Relaxed crystal structures

Cs2NpBr6 (Fm-3m), relaxed in r2SCAN+rVV10:
{"group": "Fm-3m", "cell": {"a": 10.974}, "sites": [["Cs", "8c", 0.25, 0.25, 0.25], ["Np", "4a", 0, 0, 0], ["Br", "24e", 0.2512, 0, 0]]}

CsRb2Br3 (I4/mmm), relaxed in r2SCAN+rVV10:
{"group": "I4/mmm", "cell": {"a": 4.947, "c": 20.918}, "sites": [["Cs", "2a", 0, 0, 0], ["Rb", "4e", 0, 0, 0.3331], ["Br", "2b", 0, 0, 0.5], ["Br", "4e", 0, 0, 0.1706]]}

CsK4Br5 (P4/nmm), relaxed in r2SCAN+rVV10:
{"group": "P4/nmm", "origin": 2, "cell": {"a": 4.758, "c": 33.327}, "sites": [["Cs", "2c", 0.25, 0.25, 0.0508], ["Br", "2c", 0.25, 0.25, 0.1583], ["K", "2c", 0.25, 0.25, 0.2559], ["Br", "2c", 0.25, 0.25, 0.3536], ["K", "2c", 0.25, 0.25, 0.4512], ["Br", "2c", 0.25, 0.25, 0.5488], ["K", "2c", 0.25, 0.25, 0.6464], ["Br", "2c", 0.25, 0.25, 0.7439], ["K", "2c", 0.25, 0.25, 0.8413], ["Br", "2c", 0.25, 0.25, 0.9396]]}

CsK4Br5 (Pmmn), relaxed in r2SCAN+rVV10:
{"group": "Pmmn", "origin": 2, "cell": {"a": 4.675, "b": 6.723, "c": 23.771}, "sites": [["Cs", "2a", 0.25, 0.25, 0.0501], ["K", "2a", 0.25, 0.25, 0.2589], ["K", "2a", 0.25, 0.25, 0.4516], ["K", "2a", 0.25, 0.25, 0.644], ["K", "2a", 0.25, 0.25, 0.8357], ["Br", "2b", 0.25, 0.75, 0.0673], ["Br", "2b", 0.25, 0.75, 0.2598], ["Br", "2b", 0.25, 0.75, 0.4521], ["Br", "2b", 0.25, 0.75, 0.6446], ["Br", "2b", 0.25, 0.75, 0.8368]]}

CsRb4Br5 (Cmcm), relaxed in r2SCAN+rVV10:
{"group": "Cmcm", "cell": {"a": 4.883, "b": 50.664, "c": 6.921}, "sites": [["Cs", "4c", 0, 0.0335, 0.25], ["Rb", "4c", 0, 0.1317, 0.25], ["Rb", "4c", 0, 0.2264, 0.25], ["Rb", "4c", 0, 0.3213, 0.25], ["Rb", "4c", 0, 0.4164, 0.25], ["Br", "4c", 0, 0.5844, 0.25], ["Br", "4c", 0, 0.679, 0.25], ["Br", "4c", 0, 0.7738, 0.25], ["Br", "4c", 0, 0.8687, 0.25], ["Br", "4c", 0, 0.9635, 0.25]]}

CsRb4Br5 (Cmcm), relaxed in r2SCAN:
{"group": "Cmcm", "cell": {"a": 4.962, "b": 51.084, "c": 6.999}, "sites": [["Cs", "4c", 0, 0.0338, 0.25], ["Rb", "4c", 0, 0.1317, 0.25], ["Rb", "4c", 0, 0.2264, 0.25], ["Rb", "4c", 0, 0.3213, 0.25], ["Rb", "4c", 0, 0.4166, 0.25], ["Br", "4c", 0, 0.5844, 0.25], ["Br", "4c", 0, 0.679, 0.25], ["Br", "4c", 0, 0.7739, 0.25], ["Br", "4c", 0, 0.8688, 0.25], ["Br", "4c", 0, 0.9636, 0.25]]}

CsBaBr3 (R3c), relaxed in r2SCAN+rVV10:
{"group": "R3c", "cell": {"a": 8.73, "c": 20.656}, "sites": [["Cs", "6a", 0, 0, 0.2864], ["Ba", "6a", 0, 0, 0.0184], ["Br", "18b", 0.415, 0.0209, 0.2561]]}
